Relaxed crystal structures

BaTiSe3 (P63mc), relaxed in r2SCAN+rVV10:
{"group": "P6_3mc", "cell": {"a": 7.049, "c": 6.016}, "sites": [["Ba", "2b", "1/3", "2/3", 0.765], ["Ti", "2a", 0, 0, 0.0499], ["Se", "6c", 0.1692, 0.3384, 0.2715]]}

Ba2ScTaSe6 (P-3m1), relaxed in r2SCAN+rVV10:
{"group": "P-3m1", "cell": {"a": 7.104, "c": 6.256}, "sites": [["Ba", "2d", "1/3", "2/3", 0.7262], ["Sc", "1a", 0, 0, 0], ["Ta", "1b", 0, 0, 0.5], ["Se", "6i", 0.1709, 0.3418, 0.2603]]}

Ba2PtTiSe6 (P-3m1), relaxed in r2SCAN+rVV10:
{"group": "P-3m1", "cell": {"a": 7.027, "c": 6.078}, "sites": [["Ba", "2d", "1/3", "2/3", 0.7175], ["Ti", "1a", 0, 0, 0], ["Pt", "1b", 0, 0, 0.5], ["Se", "6i", 0.1669, 0.3338, 0.256]]}

Ba2TaIrSe6 (Pnnm), relaxed in r2SCAN+rVV10:
{"group": "Pnnm", "cell": {"a": 5.989, "b": 12.171, "c": 7.068}, "sites": [["Ba", "4g", 0.758, 0.3338, 0], ["Ta", "2a", 0, 0, 0], ["Ir", "2d", 0.5, 0, 0], ["Se", "4g", 0.2607, 0.169, 0], ["Se", "8h", 0.2588, -0.0847, 0.2517]]}

Ba2TaIrSe6 (Pnnm), relaxed in PBEsol:
{"group": "Pnnm", "cell": {"a": 5.975, "b": 11.987, "c": 6.982}, "sites": [["Ba", "4g", 0.76, 0.3339, 0], ["Ta", "2a", 0, 0, 0], ["Ir", "2d", 0.5, 0, 0], ["Se", "4g", 0.262, 0.171, 0], ["Se", "8h", 0.2601, -0.0859, 0.2539]]}

Ba2TaIrSe6 (P-3m1), relaxed in PBEsol:
{"group": "P-3m1", "cell": {"a": 6.974, "c": 5.998}, "sites": [["Ba", "2d", "1/3", "2/3", 0.7246], ["Ta", "1a", 0, 0, 0], ["Ir", "1b", 0, 0, 0.5], ["Se", "6i", 0.1693, 0.3386, 0.259]]}
